Relaxed crystal structures

Ti3C2Bi2 (R-3m), relaxed in r2SCAN+rVV10:
{"group": "R-3m", "cell": {"a": 3.201, "c": 40.121}, "sites": [["Ti", "3a", 0, 0, 0], ["Ti", "6c", 0, 0, 0.3905], ["C", "6c", 0, 0, 0.3017], ["Bi", "6c", 0, 0, 0.1178]]}

Ti3C2Bi2 (P-3m1), no spin, relaxed in r2SCAN+rVV10:
{"group": "P-3m1", "cell": {"a": 3.2, "c": 13.543}, "sites": [["Ti", "1a", 0, 0, 0], ["Ti", "2d", "1/3", "2/3", 0.1693], ["C", "2d", "2/3", "1/3", 0.0939], ["Bi", "2c", 0, 0, 0.3492]]}

Ti2CBi (Pmmn), no spin, relaxed in r2SCAN+rVV10:
{"group": "Pmmn", "origin": 2, "cell": {"a": 3.12, "b": 4.242, "c": 10.641}, "sites": [["Ti", "2a", 0.25, 0.25, 0.0588], ["Ti", "2a", 0.25, 0.25, 0.7906], ["C", "2b", 0.25, 0.75, 0.0772], ["Bi", "2a", 0.25, 0.25, 0.3527]]}

Ti4C2Bi3 (Immm), relaxed in r2SCAN+rVV10:
{"group": "Immm", "cell": {"a": 3.111, "b": 4.201, "c": 27.412}, "sites": [["Ti", "4j", 0.5, 0, 0.1685], ["Ti", "4j", 0.5, 0, 0.273], ["C", "4i", 0, 0, 0.2196], ["Bi", "4j", 0.5, 0, 0.3895], ["Bi", "2a", 0, 0, 0]]}

Ti7C4Bi3 (Immm), relaxed in r2SCAN+rVV10:
{"group": "Immm", "cell": {"a": 3.126, "b": 13.006, "c": 22.201}, "sites": [["Ti", "4i", 0, 0, 0.0784], ["Ti", "8l", 0, 0.3346, 0.3544], ["Ti", "4i", 0, 0, 0.3409], ["Ti", "4i", 0, 0, 0.2096], ["Ti", "8l", 0, 0.3366, 0.2252], ["C", "4j", 0.5, 0, 0.1401], ["C", "8l", 0, 0.1707, 0.2099], ["C", "4j", 0.5, 0, 0.279], ["Bi", "8l", 0, 0.3486, 0.0871], ["Bi", "4h", 0, 0.3577, 0.5]]}

Ti3C2Bi (P63/mmc), relaxed in r2SCAN+rVV10:
{"group": "P6_3/mmc", "cell": {"a": 3.206, "c": 18.601}, "sites": [["Ti", "2a", 0, 0, 0], ["Ti", "4f", "1/3", "2/3", 0.1214], ["C", "4f", "2/3", "1/3", 0.0685], ["Bi", "2b", 0, 0, 0.25]]}

Ti2CBi (P63/mmc), relaxed in r2SCAN+rVV10:
{"group": "P6_3/mmc", "cell": {"a": 3.281, "c": 13.515}, "sites": [["Ti", "4f", "1/3", "2/3", 0.0769], ["C", "2a", 0, 0, 0], ["Bi", "2d", "1/3", "2/3", 0.75]]}

Ti7C4Bi3 (Immm), relaxed in PBEsol:
{"group": "Immm", "cell": {"a": 3.114, "b": 12.929, "c": 21.937}, "sites": [["Ti", "4i", 0, 0, 0.0794], ["Ti", "8l", 0, 0.3353, 0.355], ["Ti", "4i", 0, 0, 0.3418], ["Ti", "4i", 0, 0, 0.2102], ["Ti", "8l", 0, 0.3361, 0.2249], ["C", "4j", 0.5, 0, 0.1408], ["C", "8l", 0, 0.1708, 0.2099], ["C", "4j", 0.5, 0, 0.2799], ["Bi", "8l", 0, 0.3481, 0.0853], ["Bi", "4h", 0, 0.3591, 0.5]]}

Ti2CBi (C2/m), relaxed in r2SCAN+rVV10:
{"group": "C2/m", "cell": {"a": 38.29, "b": 3.122, "c": 10.58, "beta": 81.31}, "sites": [["Ti", "4i", 0.4951, 0, 0.1367], ["Ti", "4i", 0.0482, 0, 0.2928], ["Ti", "4i", 0.6083, 0, 0.1211], ["Ti", "4i", 0.1646, 0, 0.2487], ["Ti", "4i", 0.7214, 0, 0.0718], ["Ti", "4i", 0.2762, 0, 0.1983], ["Ti", "4i", 0.8337, 0, 0.0207], ["Ti", "4i", 0.3865, 0, 0.149], ["Ti", "4i", 0.9454, 0, 0.9813], ["C", "2a", 0, 0, 0], ["C", "4i", 0.5499, 0, 0.1591], ["C", "4i", 0.6649, 0, 0.1162], ["C", "4i", 0.7774, 0, 0.0652], ["C", "4i", 0.8893, 0, 0.0153], ["Bi", "4i", 0.606, 0, 0.4096], ["Bi", "4i", 0.7194, 0, 0.3678], ["Bi", "4i", 0.8303, 0, 0.3189], ["Bi", "4i", 0.9365, 0, 0.2835], ["Bi", "2d", 0, 0.5, 0.5]]}
